Relaxed structures: P31c Ge3N4(10-10) on Fd-3m CoAl2O4(110)

1 cell of Ge3N4(10-10) on 1 of CoAl2O4(110), with [0001] along [1-10]; the film is strained by −1.7% and −3.9% in the plane and +2.0% along its normal. The learned potential PET-MAD placed the film on the substrate, for up to three pairs of terminations. DFT then relaxed up to 6 Å on each side of the interface, with the rest of the substrate held and the rest of the film rigid, and the same atoms of each slab alone.

The interface (28 Al, 14 Co, 36 Ge, 48 N and 56 O atoms), relaxed in r2SCAN+rVV10:
182
Lattice="5.7049 0 0 0 8.0679 0 0 0 56" pbc="T T F"
O 2.859 3.457 7.126
O 2.854 6.868 7.606
Al 2.854 5.051 7.653
Co 2.853 2.072 8.43
O 1.371 0.87 8.877
O 4.334 0.868 8.879
O 1.527 5.236 8.881
O 4.176 5.238 8.884
Al 1.568 7.185 8.949
Co 5.703 4.154 9.014
Al 4.139 7.184 8.952
O 0.001 7.143 9.938
Al 0 1.057 10.078
O 2.852 6.906 10.228
Al 2.852 5.024 10.346
O 0 2.91 10.383
O 2.853 3.168 10.382
Co 2.852 0.091 11.73
O 1.244 1.122 11.663
O 4.46 1.121 11.662
Al 1.44 2.994 11.655
Al 4.265 2.995 11.656
O 1.56 4.929 11.69
O 4.144 4.93 11.69
Co 0 6.098 11.651
O 0 2.91 12.924
O 2.852 3.141 12.924
Al 0 1.008 13.088
Al 2.852 5.042 13.088
O 2.852 6.944 13.251
O 0 7.175 13.251
O 1.263 0.893 14.514
O 4.442 0.893 14.514
Co 2.852 2.017 14.514
Co 0 4.034 14.514
O 1.59 5.158 14.514
O 4.115 5.158 14.514
Al 1.426 7.059 14.514
Al 4.279 7.059 14.514
O 2.852 6.944 15.777
O 0 7.175 15.777
Al 0 1.008 15.94
Al 2.852 5.042 15.94
O 0 2.91 16.104
O 2.852 3.141 16.104
Co 2.852 0 17.366
O 1.263 1.124 17.366
O 4.442 1.124 17.366
Al 1.426 3.025 17.366
Al 4.279 3.025 17.366
O 1.59 4.927 17.366
O 4.115 4.927 17.366
Co 0 6.051 17.366
O 0 2.91 18.629
O 2.852 3.141 18.629
Al 0 1.008 18.793
Al 2.852 5.042 18.793
O 2.852 6.944 18.956
O 0 7.175 18.956
O 1.263 0.893 20.219
O 4.442 0.893 20.219
Co 2.852 2.017 20.219
Co 0 4.034 20.219
O 1.59 5.158 20.219
O 4.115 5.158 20.219
Al 1.426 7.059 20.219
Al 4.279 7.059 20.219
O 2.852 6.944 21.482
O 0 7.175 21.482
Al 0 1.008 21.645
Al 2.852 5.042 21.645
O 0 2.91 21.809
O 2.852 3.141 21.809
Co 2.848 0.048 23.027
O 1.576 4.941 23.049
O 4.134 4.943 23.047
O 1.239 1.129 23.131
O 4.451 1.133 23.071
Al 1.408 3.043 23.069
Al 4.29 3.042 23.059
Co 0.007 6.092 23.139
O 2.85 3.171 24.242
O 5.703 2.916 24.401
Al 2.865 5.039 24.485
Al 5.651 1.035 24.597
O 2.832 6.944 24.573
O 0.035 7.196 24.807
Co 2.827 1.851 25.592
O 4.366 0.828 25.865
O 1.507 5.206 25.856
O 4.188 5.224 25.863
Al 1.524 7.052 25.904
Al 4.173 7.098 25.883
O 1.272 0.831 26.134
Co 5.7 3.963 26.105
O 2.811 3.304 26.825
O 2.868 6.916 27.125
Al 2.75 5.099 27.3
N 5.626 2.68 27.897
Ge 0.986 1.126 28.002
Ge 3.791 2.697 28.127
N 0.312 7.672 28.572
N 4.066 4.507 28.807
N 1.509 4.942 28.805
N 2.595 1.605 28.859
Ge 0.091 4.046 29.304
Ge 2.797 4.94 30.081
Ge 0.895 7.333 30.276
Ge 2.643 1.805 30.681
N 2.527 6.557 30.803
N 5.666 3.563 31.111
N 1.222 0.862 31.202
N 4.121 0.988 31.249
N 2.769 3.538 31.247
N 5.354 6.436 31.328
Ge 5.584 1.863 31.825
Ge 3.82 7.349 31.802
Ge 5.629 4.947 32.342
Ge 2.762 3.878 33.022
N 4.191 4.845 33.485
N 1.326 4.871 33.498
N 5.468 1.79 33.647
N 3.475 7.581 33.595
N 2.598 2.366 33.975
Ge 3.89 1.144 34.296
Ge 3.888 6.183 34.698
Ge 1.037 2.151 34.889
Ge 1.036 5.179 35.289
N 5.449 6.401 35.612
N 2.615 5.824 35.94
N 0.623 3.549 35.992
N 1.341 0.808 36.098
N 4.178 0.835 36.087
Ge 5.614 7.915 36.608
Ge 2.771 0.918 37.212
Ge 0.995 3.342 37.775
Ge 2.766 5.913 37.761
N 2.574 2.487 38.096
N 1.315 5.026 38.389
N 4.167 5.025 38.447
N 2.772 7.614 38.415
N 5.624 7.614 38.42
N 5.427 2.488 38.74
Ge 3.847 3.342 39.061
Ge 5.617 5.913 39.076
Ge 5.625 0.918 39.623
Ge 2.76 7.914 40.228
N 1.326 0.837 40.748
N 4.191 0.811 40.734
N 3.475 3.547 40.844
N 5.468 5.824 40.897
N 2.598 6.4 41.225
Ge 3.89 5.178 41.546
Ge 3.888 2.149 41.948
Ge 1.037 6.185 42.139
Ge 1.036 1.145 42.539
N 5.449 2.366 42.861
N 2.615 1.79 43.19
N 0.623 7.583 43.242
N 1.341 4.842 43.348
N 4.178 4.869 43.337
Ge 5.614 3.893 43.828
Ge 2.762 4.96 44.466
Ge 2.733 1.869 45.026
Ge 0.962 7.362 45.055
N 2.53 6.487 45.413
N 1.221 1.023 45.541
N 2.691 3.578 45.642
N 5.578 3.616 45.607
N 3.975 1.047 46.072
N 5.41 6.597 46.083
Ge 5.556 1.919 46.203
Ge 5.594 4.971 46.847
Ge 3.68 6.853 46.832
Ge 2.763 4.039 47.441
N 4.038 5.188 47.715
Ge 3.632 1.168 48.063
N 5.387 1.859 48.09
N 1.117 4.566 48.109
N 3.064 7.636 48.328
N 2.685 2.594 48.627
Ge 0.894 2.897 48.878

The strained slab of P31c Ge3N4(10-10) alone (36 Ge and 48 N atoms), relaxed in r2SCAN+rVV10:
84
Lattice="5.7049 0 0 0 8.0679 0 0 0 34.56" pbc="T T F"
Ge 3.77 2.881 6.956
N 5.541 2.591 7.074
N 0.183 7.619 7.358
Ge 0.76 1.148 7.638
N 2.533 1.826 7.592
N 3.997 4.562 7.611
N 1.224 5.195 7.949
Ge 5.664 4.047 8.26
Ge 2.761 4.991 8.866
Ge 0.824 6.848 8.85
Ge 2.695 1.917 9.494
N 1.107 1.062 9.613
N 2.55 6.614 9.615
N 2.747 3.617 10.088
N 5.572 3.585 10.052
N 4.069 1.027 10.155
N 5.362 6.473 10.25
Ge 5.579 1.877 10.678
Ge 3.809 7.365 10.65
Ge 5.62 4.972 11.233
Ge 2.767 3.895 11.873
N 4.196 4.848 12.35
N 1.331 4.874 12.363
N 5.474 1.793 12.512
N 3.48 7.585 12.46
N 2.603 2.369 12.84
Ge 3.895 1.147 13.161
Ge 3.893 6.187 13.563
Ge 1.042 2.154 13.754
Ge 1.042 5.183 14.154
N 5.455 6.404 14.477
N 2.62 5.828 14.805
N 0.628 3.553 14.857
N 1.346 0.812 14.963
N 4.183 0.838 14.952
Ge 5.619 7.919 15.473
Ge 2.776 0.922 16.077
Ge 1 3.346 16.64
Ge 2.771 5.917 16.626
N 2.579 2.491 16.961
N 1.32 5.03 17.254
N 4.173 5.029 17.312
N 2.777 7.618 17.28
N 5.629 7.618 17.285
N 5.432 2.492 17.605
Ge 3.852 3.345 17.926
Ge 5.622 5.917 17.941
Ge 5.63 0.922 18.488
Ge 2.766 7.918 19.093
N 1.331 0.84 19.613
N 4.196 0.814 19.599
N 3.48 3.551 19.709
N 5.474 5.827 19.762
N 2.603 6.403 20.09
Ge 3.895 5.181 20.411
Ge 3.893 2.153 20.813
Ge 1.042 6.188 21.004
Ge 1.042 1.149 21.404
N 5.455 2.37 21.726
N 2.62 1.794 22.055
N 0.628 7.587 22.107
N 1.346 4.846 22.213
N 4.183 4.872 22.202
Ge 5.62 3.897 22.693
Ge 2.767 4.964 23.331
Ge 2.738 1.872 23.891
Ge 0.967 7.366 23.92
N 2.535 6.49 24.277
N 1.226 1.026 24.406
N 2.697 3.582 24.507
N 5.583 3.62 24.472
N 3.98 1.051 24.938
N 5.415 6.6 24.948
Ge 5.561 1.923 25.068
Ge 5.599 4.974 25.712
Ge 3.685 6.856 25.698
Ge 2.768 4.043 26.306
N 4.043 5.191 26.58
Ge 3.637 1.172 26.928
N 5.392 1.863 26.955
N 1.123 4.569 26.974
N 3.07 7.639 27.194
N 2.69 2.598 27.492
Ge 0.899 2.901 27.743
